Trigonal Li2PdBr6 from first principles

Li2PdBr6 was built from Na2PdCl6 (R-3; itself a constructed crystal) by replacing Cl by Br, then replacing Na by Li.

Method
The geometry is from rev-vdW-DF2 (VASP, 520 eV cutoff) under symmetry constraints. Values from the hybrid HSE06+D3(BJ) (VASP) and the machine-learned potential PET-OMat-S+D3(BJ) follow a separate relaxation.

Computing times, on virtual CPUs of a shared Intel Xeon server
Method | k-points | One run
rev-vdW-DF2 (VASP) | 4×4×4 | not given
r2SCAN+D3(BJ) (GPAW) | 4×4×4 | 6.3 min on 4 CPUs
HSE12 (VASP) | 2×2×2 | not given
HSE06+D3(BJ) (VASP) | 3×3×3 | not given
PET-OMat-S+D3(BJ) | n/a | under 1 s on 1 CPU
One run is the wall time to compute the 9-atom cell from scratch, at fixed geometry with those k-points, plus any analysis of its bands, orbitals and charges, which differs between methods. Semilocal runs correct the energies, forces and stresses of HSE06+D3(BJ) (VASP) for a coarse k-mesh, and a single run's time leaves them out.

The formation energy's elemental references include the Br2 molecule. HSE06+D3(BJ) (VASP): In tests on layered crystals, this functional made a layer's own lattice about 1% too small, and put the layers about 3% too close. The HSE06+D3(BJ) k-mesh is coarse, which can put its gap about 0.05 eV off.

Structure
data_Li2PdBr6
_symmetry_space_group_name_H-M 'R-3'
_symmetry_Int_Tables_number 148
_cell_length_a 6.532
_cell_length_b 6.532
_cell_length_c 17.963
_cell_angle_alpha 90
_cell_angle_beta 90
_cell_angle_gamma 120
loop_
_atom_site_label
_atom_site_fract_x
_atom_site_fract_y
_atom_site_fract_z
Li1 0 0 0.3301
Br1 0.0096 0.3164 0.0813
Pd1 0 0 0

Li has 6 Br at 2.68 to 2.69 Å; Pd has 6 Br at 2.51 Å.

Properties
Property | rev-vdW-DF2 | HSE06+D3(BJ) | PET-OMat-S+D3(BJ)
Band gap (eV) | 0.97 | 1.91 | n/a
Formation energy (eV/atom) | −1.095 | −1.125 | −1.112
Volume per atom (Å³) | 24.58 | 23.44 | 24.20
Bulk modulus (GPa) | 18 | n/a | 20
Harmonic-mean electron mass (m_e) | 1.271 | n/a | n/a
Harmonic-mean hole mass (m_e) | 0.94 | n/a | n/a

In rev-vdW-DF2 the gap is indirect; the valence edge is mainly Br p; the conduction edge is mainly Br p and Pd d. BEEF-vdW in the program VASP disagrees on the volume per atom, giving 27.67 Å³.

Stability
At 0 K, rev-vdW-DF2 finds no imaginary vibration at the zone centre.